Relaxed structures: P63/mmc Sr(10-11) on Fm-3m LaS(100)

4 cells of Sr(10-11) on 8 of LaS(100), with [11-2-3] along [011]; the film is strained by +1.1% and −0.6% in the plane and −0.2% along its normal. The learned potential PET-MAD placed the film on the substrate, for up to three pairs of terminations. DFT then relaxed up to 6 Å on each side of the interface, with the rest of the substrate held and the rest of the film rigid, and the same atoms of each slab alone.

The interface (La32S32Sr32), relaxed in r2SCAN+rVV10:
96
Lattice="-8.2953 0 0 -4.1477 -16.5907 0 0 0 35.84" pbc="T T F"
S -8.297 -16.585 6.941
S -4.149 -16.585 6.941
S -8.297 -12.437 6.941
S -4.149 -12.437 6.941
S -8.297 -8.29 6.941
S -4.149 -8.29 6.941
S -8.297 -4.142 6.941
S -4.149 -4.142 6.941
La -10.371 -14.511 7.188
La -6.224 -14.511 7.188
La -10.371 -10.363 7.188
La -6.224 -10.363 7.188
La -6.224 -6.216 7.188
La -2.076 -6.216 7.188
La -6.224 -2.068 7.188
La -2.076 -2.068 7.188
La -8.295 -16.587 9.986
La -4.148 -16.587 9.986
S -10.371 -14.512 9.994
S -6.223 -14.512 9.994
La -8.295 -12.439 9.986
La -4.148 -12.439 9.986
S -10.371 -10.365 9.994
S -6.223 -10.365 9.994
La -8.295 -8.291 9.986
La -4.148 -8.291 9.986
S -6.223 -6.217 9.994
S -2.076 -6.217 9.994
La -8.295 -4.144 9.986
La -4.148 -4.144 9.986
S -6.223 -2.069 9.994
S -2.076 -2.069 9.994
S -12.439 -16.587 12.913
S -8.292 -16.587 12.91
La -10.362 -14.512 12.929
La -6.216 -14.513 12.927
S -8.291 -12.438 12.911
S -4.142 -12.439 12.917
La -10.366 -10.365 12.928
La -6.219 -10.365 12.923
S -8.295 -8.291 12.912
S -4.147 -8.292 12.92
La -6.224 -6.219 12.923
La -2.077 -6.219 12.935
S -8.297 -4.144 12.912
S -4.148 -4.145 12.914
La -6.22 -2.071 12.911
La -2.074 -2.07 12.926
La -12.423 -16.584 15.774
La -8.273 -16.584 15.773
La -8.269 -12.436 15.777
La -4.118 -12.436 15.785
La -8.312 -8.294 15.777
La -4.16 -8.293 15.792
La -8.318 -4.149 15.775
La -4.163 -4.148 15.783
S -6.223 -2.073 15.836
S -10.337 -14.512 15.897
S -6.19 -14.511 15.875
S -10.365 -10.363 15.892
S -6.213 -10.367 15.865
S -6.242 -6.222 15.866
S -2.097 -6.218 15.907
S -2.074 -2.068 15.878
Sr -6.243 -10.443 18.839
Sr -6.487 -6.329 18.824
Sr -6.283 -2.146 18.759
Sr -9.957 -14.482 18.889
Sr -5.913 -14.498 18.85
Sr -10.312 -10.321 18.908
Sr -2.313 -6.158 18.925
Sr -2.171 -2 18.863
Sr -3.846 -12.696 21.997
Sr -4.42 -8.568 21.968
Sr -5.052 -4.326 21.958
Sr -7.074 -0.169 22.076
Sr -7.034 -16.334 22.341
Sr -7.943 -12.131 22.251
Sr -8.545 -7.922 22.303
Sr -0.954 -3.776 22.366
Sr -9.52 -14.698 25.206
Sr -10.557 -10.551 25.206
Sr -3.298 -6.403 25.206
Sr -4.335 -2.256 25.206
Sr -5.375 -13.561 25.712
Sr -6.412 -9.414 25.712
Sr -7.449 -5.266 25.712
Sr -8.486 -1.118 25.712
Sr -7.258 -16.313 28.44
Sr -8.295 -12.165 28.44
Sr -9.332 -8.018 28.44
Sr -2.074 -3.87 28.44
Sr -11.417 -15.162 28.9
Sr -4.159 -11.014 28.9
Sr -5.196 -6.867 28.9
Sr -6.232 -2.719 28.9

The strained slab of P63/mmc Sr(10-11) alone (Sr32), relaxed in r2SCAN+rVV10:
32
Lattice="-8.2953 0 0 -4.1477 -16.5907 0 0 0 24" pbc="T T F"
Sr -4.697 -15.586 6.915
Sr -5.733 -11.44 6.913
Sr -6.767 -7.294 6.913
Sr -7.81 -3.146 6.915
Sr -8.853 -14.459 7.362
Sr -9.888 -10.31 7.358
Sr -2.625 -6.163 7.36
Sr -3.665 -2.015 7.361
Sr -3.473 -13.041 10.108
Sr -4.511 -8.895 10.108
Sr -5.548 -4.746 10.108
Sr -6.584 -0.598 10.105
Sr -6.603 -16.066 10.599
Sr -7.636 -11.918 10.6
Sr -8.672 -7.771 10.598
Sr -1.415 -3.621 10.6
Sr -9.531 -14.656 13.393
Sr -10.568 -10.508 13.393
Sr -3.31 -6.36 13.393
Sr -4.347 -2.213 13.393
Sr -5.387 -13.518 13.899
Sr -6.424 -9.371 13.899
Sr -7.461 -5.223 13.899
Sr -8.498 -1.075 13.899
Sr -7.27 -16.27 16.627
Sr -8.307 -12.123 16.627
Sr -9.344 -7.975 16.627
Sr -2.085 -3.827 16.627
Sr -11.429 -15.119 17.087
Sr -4.17 -10.971 17.087
Sr -5.207 -6.824 17.087
Sr -6.244 -2.676 17.087
